Relaxed structures: Fm-3m La(111) on P63/mmc MoS2(0001)

3 cells of La(111) on 4 of MoS2(0001), with [11-2] along [11-20]; the film is strained by −1.3% and −1.3% in the plane and +1.8% along its normal. The learned potential PET-MAD placed the film on the substrate, for up to three pairs of terminations. DFT then relaxed up to 6 Å on each side of the interface, with the rest of the substrate held and the rest of the film rigid, and the same atoms of each slab alone.

The interface (La12Mo16S32), relaxed in r2SCAN+rVV10:
60
Lattice="6.3495 0 0 -3.1748 5.4989 0 0 0 46.08" pbc="T T F"
S 1.586 0.918 6.604
S 4.761 0.918 6.604
S -0.001 3.667 6.604
S 3.174 3.667 6.604
Mo -0.002 1.833 8.159
Mo 3.173 1.833 8.159
Mo -1.59 4.583 8.159
Mo 1.585 4.583 8.159
S 1.585 0.918 9.715
S 4.76 0.918 9.715
S -0.002 3.668 9.715
S 3.173 3.668 9.715
S 0 1.833 12.765
S 3.175 1.833 12.765
S -1.587 4.582 12.765
S 1.587 4.582 12.765
Mo 1.587 0.916 14.32
Mo 4.762 0.916 14.32
Mo 0 3.666 14.32
Mo 3.175 3.666 14.32
S 0 1.833 15.876
S 3.175 1.833 15.876
S -1.587 4.582 15.876
S 1.587 4.582 15.876
S 1.587 0.916 18.966
S 4.762 0.916 18.966
S 0 3.666 18.966
S 3.175 3.666 18.966
Mo 0 1.833 20.522
Mo 3.175 1.833 20.522
Mo -1.587 4.582 20.522
Mo 1.587 4.582 20.522
S 1.587 0.916 22.077
S 4.762 0.916 22.077
S 0 3.666 22.077
S 3.175 3.666 22.077
S -0.008 1.797 25.189
S 3.193 1.78 25.216
S -1.583 4.547 25.175
S 1.592 4.574 25.211
Mo 1.566 0.875 26.739
Mo -0.001 3.624 26.738
Mo 3.188 3.636 26.735
Mo 4.8 0.898 26.791
S -1.589 4.537 28.301
S 0.045 1.828 28.401
S 3.15 1.803 28.368
S 1.6 4.529 28.38
La 4.768 0.958 30.761
La 1.649 2.783 30.903
La -1.478 4.661 31.185
La -0.445 2.581 33.884
La 2.599 4.54 33.907
La 2.719 0.876 33.982
La 0.822 1.393 36.999
La 3.997 3.226 36.999
La 0.822 5.059 36.999
La 2.934 1.39 39.861
La -0.24 3.223 39.861
La 2.934 5.056 39.861

The strained slab of Fm-3m La(111) alone (La12), relaxed in r2SCAN+rVV10:
12
Lattice="6.3495 0 0 -3.1748 5.4989 0 0 0 22.4" pbc="T T F"
La 3.248 0.158 6.772
La 0.019 2.082 6.803
La 3.29 3.889 6.822
La 2.26 1.856 9.632
La 5.402 0.032 9.699
La -0.904 3.745 9.718
La 1.016 0.232 12.751
La 4.191 2.065 12.751
La 1.016 3.898 12.751
La 3.128 0.229 15.613
La -0.046 2.062 15.613
La 3.128 3.895 15.613
